Relaxed structures: Fm-3m Au(100) on Fm-3m NbC(100)

5 cells of Au(100) on 4 of NbC(100), with [031] along [011]; the film is strained by −2.6% and −2.6% in the plane and +4.1% along its normal. The learned potential PET-MAD placed the film on the substrate, for up to three pairs of terminations. DFT then relaxed up to 6 Å on each side of the interface, with the rest of the substrate held and the rest of the film rigid, and the same atoms of each slab alone.

The interface (Au30C24Nb24), relaxed in r2SCAN+rVV10:
78
Lattice="6.3287 0 0 0 6.3287 0 0 0 38.4" pbc="T T F"
C 0.004 0 6.941
C 3.168 0 6.941
C 0.004 3.164 6.941
C 3.168 3.164 6.941
Nb 1.586 1.584 7.158
Nb 4.75 1.584 7.158
Nb 1.586 4.749 7.158
Nb 4.75 4.749 7.158
C 1.584 1.581 9.223
C 4.748 1.581 9.223
C 1.584 4.746 9.223
C 4.748 4.746 9.223
Nb 0.002 0 9.278
Nb 3.166 0 9.278
Nb 0.002 3.164 9.278
Nb 3.166 3.164 9.278
C 0 0 11.475
C 3.164 0 11.475
Nb 1.582 1.582 11.475
Nb 4.747 1.582 11.475
C 0 3.164 11.475
C 3.164 3.164 11.475
Nb 1.582 4.747 11.475
Nb 4.747 4.747 11.475
Nb 3.169 0.006 13.742
C 1.582 1.583 13.707
C 4.746 1.582 13.692
Nb 3.158 3.169 13.742
Nb 6.325 3.159 13.742
C 1.582 4.746 13.692
C 4.747 4.747 13.687
Nb 0.005 6.324 13.742
Nb 1.583 1.582 15.943
Nb 4.746 1.582 15.933
Nb 1.582 4.747 15.933
Nb 4.746 4.747 15.93
C 3.166 0.004 15.982
C 3.161 3.166 15.982
C 6.327 3.161 15.982
C 0.003 6.327 15.982
Nb 3.209 0.02 18.112
Nb 6.283 3.145 18.111
Nb 3.144 3.21 18.111
Nb 0.02 6.284 18.111
C 4.746 1.583 18.196
C 1.582 4.747 18.196
C 4.747 4.746 18.155
C 1.582 1.582 18.251
Au 1.58 1.569 20.492
Au 5.361 0.295 20.803
Au 4.129 2.84 20.802
Au 0.307 4.116 20.805
Au 2.853 5.348 20.8
Au 3.452 0.934 22.878
Au 6.037 2.201 22.88
Au 2.214 3.44 22.879
Au 0.947 6.025 22.879
Au 4.744 4.732 22.956
Au 5.369 0.311 25.025
Au 1.579 1.567 25.033
Au 4.119 2.822 25.025
Au 0.324 4.106 25.025
Au 2.835 5.357 25.025
Au 3.477 0.933 27.155
Au 6.008 2.199 27.155
Au 2.211 3.464 27.155
Au 4.743 4.73 27.155
Au 0.946 5.996 27.155
Au 5.373 0.295 29.31
Au 1.575 1.561 29.31
Au 4.107 2.827 29.31
Au 0.31 4.092 29.31
Au 2.841 5.358 29.31
Au 3.474 0.929 31.456
Au 6.006 2.195 31.456
Au 2.209 3.461 31.456
Au 4.74 4.726 31.456
Au 0.943 5.992 31.456

The strained slab of Fm-3m Au(100) alone (Au30), relaxed in r2SCAN+rVV10:
30
Lattice="6.3287 0 0 0 6.3287 0 0 0 24" pbc="T T F"
Au 5.385 0.297 6.719
Au 1.588 1.563 6.719
Au 4.119 2.829 6.719
Au 0.322 4.095 6.719
Au 2.854 5.36 6.719
Au 3.484 0.93 8.826
Au 6.016 2.196 8.826
Au 2.218 3.462 8.826
Au 4.75 4.728 8.826
Au 0.953 5.994 8.825
Au 5.378 0.297 10.949
Au 1.581 1.563 10.949
Au 4.112 2.829 10.949
Au 0.315 4.094 10.949
Au 2.847 5.36 10.949
Au 3.476 0.93 13.067
Au 6.008 2.196 13.067
Au 2.211 3.461 13.067
Au 4.742 4.727 13.067
Au 0.945 5.993 13.067
Au 5.372 0.292 15.221
Au 1.575 1.558 15.221
Au 4.106 2.824 15.221
Au 0.309 4.089 15.221
Au 2.84 5.355 15.221
Au 3.474 0.926 17.368
Au 6.005 2.192 17.368
Au 2.208 3.457 17.368
Au 4.739 4.723 17.368
Au 0.942 5.989 17.368
